Relaxed surfaces of Sr4NaLiCo16Al12Si4 (P4/mmm)

Miller indices refer to the conventional cell with roughly a = 5.6 Å, c = 19.2 Å. A slab's termination, or an adsorbate's site, needn't be the most stable one. Unless it was free, the lattice is the bulk crystal's, which may come from another functional.

A (101) slab (24 Al, 32 Co, 2 Li, 2 Na, 8 Si and 8 Sr atoms), relaxed in r2SCAN with the first 28 atoms held:
76
Lattice="5.6 0 0 0 20.0161 0 0 0 25.7679" pbc="T T F"
Sr 2.8 5.062 10.784
Co 1.4 2.206 11.411
Co 4.2 2.206 11.411
Na 0 7.658 11.541
Al 0 17.666 11.541
Al 2.8 17.666 11.541
Co 1.4 13.11 11.671
Co 4.2 13.11 11.671
Al 2.8 0.382 12.337
Sr 2.8 10.254 12.297
Al 0 0.454 12.358
Co 1.4 15.901 12.485
Co 4.2 15.901 12.485
Si 0 11.607 12.692
Si 2.8 2.919 13.076
Co 1.4 18.648 13.285
Co 4.2 18.648 13.285
Al 0 14.148 13.432
Al 2.8 14.079 13.412
Sr 0 4.278 13.473
Co 1.4 1.423 14.098
Co 4.2 1.423 14.098
Li 2.8 6.875 14.229
Al 0 16.883 14.229
Al 2.8 16.883 14.229
Co 1.4 12.326 14.36
Co 4.2 12.326 14.36
Sr 0 9.471 14.986
Si 2.8 4.264 7.622
Sr 0 5.47 7.568
Co 1.428 0.513 7.867
Co 4.172 0.513 7.867
Al 0 15.68 8.123
Al 2.8 15.697 8.111
Co 1.421 2.851 8.658
Co 4.18 2.851 8.658
Al 0 18.609 8.723
Al 2.8 18.609 8.727
Li 2.803 8.231 8.902
Co 1.427 14.015 9.021
Co 4.173 14.015 9.021
Sr 0 11.261 9.411
Al 0 1.141 9.711
Co 1.397 16.808 9.718
Co 4.203 16.808 9.718
Al 2.8 1.221 9.753
Si 2.8 12.46 9.959
Si 0 3.671 10.307
Co 1.398 19.413 10.609
Co 4.202 19.413 10.609
Al 0 14.918 10.732
Al 2.8 15 10.746
Al 0 19.549 15.024
Al 2.8 19.631 15.039
Co 1.402 15.137 15.159
Co 4.198 15.137 15.159
Si 2.8 10.868 15.468
Si 0 2.071 15.811
Al 0 13.319 16.011
Al 2.8 13.395 16.056
Co 1.403 17.74 16.052
Co 4.197 17.74 16.052
Sr 2.8 3.265 16.332
Co 1.373 0.516 16.75
Co 4.227 0.516 16.75
Na 5.597 6.269 17.01
Al 0 15.941 17.044
Al 2.8 15.939 17.049
Co 1.373 11.69 17.103
Co 4.226 11.689 17.103
Al 2.8 18.867 17.648
Al 0 18.851 17.66
Co 1.371 14.016 17.9
Co 4.229 14.017 17.9
Si 0 10.304 18.176
Sr 2.799 9.143 18.269

A (203) slab (48 Al, 64 Co, 4 Li, 4 Na, 16 Si and 16 Sr atoms, net moment 0.3 μB), relaxed in r2SCAN with the first 62 atoms held:
152
Lattice="5.6 0 0 0 41.9448 0 0 0 25.5493" pbc="T T F"
Co 1.4 18.358 10.838
Co 4.2 18.358 10.838
Co 1.4 39.331 10.839
Co 4.2 39.331 10.839
Co 1.4 11.952 11.094
Co 4.2 11.952 11.094
Co 1.4 32.924 11.094
Co 4.2 32.924 11.094
Si 2.8 1.664 11.181
Si 0 22.643 11.184
Sr 2.8 9.039 11.349
Sr 0 30.011 11.349
Al 0 16.487 11.548
Al 2.8 16.487 11.548
Al 0 37.459 11.548
Al 2.8 37.459 11.548
Sr 0 2.962 11.748
Sr 2.8 23.934 11.748
Si 0 10.33 11.913
Si 2.8 31.309 11.916
Co 1.4 0.049 12.003
Co 4.2 0.049 12.003
Co 1.4 21.022 12.003
Co 4.2 21.022 12.003
Co 1.4 14.615 12.258
Co 4.2 14.615 12.258
Co 1.4 35.587 12.258
Co 4.2 35.587 12.258
Al 2.8 19.094 12.688
Al 0 19.163 12.718
Al 0 40.069 12.689
Al 2.8 40.135 12.718
Li 2.8 5.44 12.831
Na 0 26.412 12.831
Al 2.8 12.689 12.944
Al 0 33.662 12.944
Al 0 12.756 12.973
Al 2.8 33.73 12.974
Co 1.4 17.237 13.404
Co 4.2 17.237 13.404
Co 1.4 38.209 13.404
Co 4.2 38.209 13.404
Si 0 0.55 13.749
Co 1.4 10.83 13.66
Co 4.2 10.83 13.66
Si 2.8 21.515 13.746
Co 1.4 31.802 13.659
Co 4.2 31.802 13.659
Sr 0 7.917 13.914
Sr 2.8 28.89 13.914
Al 0 15.365 14.114
Al 2.8 15.365 14.114
Al 0 36.338 14.114
Al 2.8 36.338 14.114
Sr 2.8 1.84 14.314
Sr 0 22.813 14.314
Si 2.8 9.215 14.481
Si 0 30.181 14.478
Co 1.4 19.9 14.568
Co 4.2 19.9 14.568
Co 1.4 40.873 14.569
Co 4.2 40.873 14.569
Na 0.006 28.737 7.758
Al 0 14.962 7.906
Al 2.8 14.992 7.892
Al 2.8 35.942 7.904
Al 0 35.966 7.892
Li 2.802 8 7.953
Co 1.425 19.827 8.275
Co 4.175 19.825 8.274
Co 1.373 40.802 8.275
Co 4.227 40.802 8.276
Si 0.001 2.59 8.545
Si 2.801 23.534 8.532
Sr 2.801 3.806 8.597
Sr 0 10.473 8.605
Co 1.436 13.204 8.582
Co 4.164 13.204 8.582
Sr 2.801 31.433 8.634
Co 1.369 34.182 8.581
Co 4.232 34.182 8.582
Sr 0 24.795 8.663
Al 0 17.799 8.875
Al 2.8 17.802 8.874
Al 0 38.777 8.872
Al 2.8 38.775 8.875
Si 2.8 11.524 9.306
Si 0.001 32.514 9.308
Co 1.394 1.075 9.397
Co 4.208 1.075 9.398
Co 1.401 22.04 9.395
Co 4.203 22.039 9.393
Co 1.397 15.883 9.628
Co 4.203 15.883 9.628
Co 1.403 36.859 9.628
Co 4.197 36.859 9.627
Na 0.002 6.506 9.784
Li 2.815 27.567 9.928
Al 0 20.2 10.188
Al 2.801 20.278 10.23
Al 2.8 41.176 10.186
Al 0.001 41.251 10.231
Al 0 13.868 10.391
Al 2.8 13.952 10.419
Al 2.8 34.843 10.392
Al 0 34.926 10.418
Co 1.402 13.507 14.81
Co 4.198 13.507 14.81
Co 1.399 34.478 14.811
Co 4.201 34.478 14.811
Al 0 17.905 15.247
Al 2.8 38.874 15.246
Al 2.801 17.983 15.271
Al 0 38.955 15.273
Al 0 11.588 15.427
Li 2.798 25.382 15.392
Al 2.8 32.55 15.432
Al 2.8 11.655 15.472
Al 0 32.626 15.473
Na 0 4.494 15.595
Co 1.402 15.973 16.032
Co 4.198 15.972 16.033
Co 1.398 36.943 16.033
Co 4.203 36.943 16.033
Co 1.385 9.811 16.259
Co 4.215 9.811 16.259
Si 0.001 20.317 16.35
Co 1.4 30.778 16.274
Co 4.197 30.775 16.268
Si 2.8 41.286 16.352
Al 0 14.054 16.783
Al 2.8 14.055 16.78
Al 0 35.027 16.779
Al 2.801 35.023 16.781
Sr 0 0.398 17.038
Sr 2.802 21.407 17.016
Sr 0 27.997 16.963
Sr 2.8 7.12 17.07
Si 0 8.297 17.135
Co 1.375 18.654 17.09
Co 4.228 18.654 17.089
Si 2.799 29.261 17.12
Co 1.432 39.618 17.091
Co 4.169 39.619 17.091
Co 1.375 12.033 17.381
Co 4.226 12.033 17.381
Co 1.425 33.008 17.384
Co 4.176 33.005 17.383
Al 0.001 16.865 17.771
Al 2.801 16.883 17.759
Al 2.8 37.828 17.772
Al 0 37.852 17.76
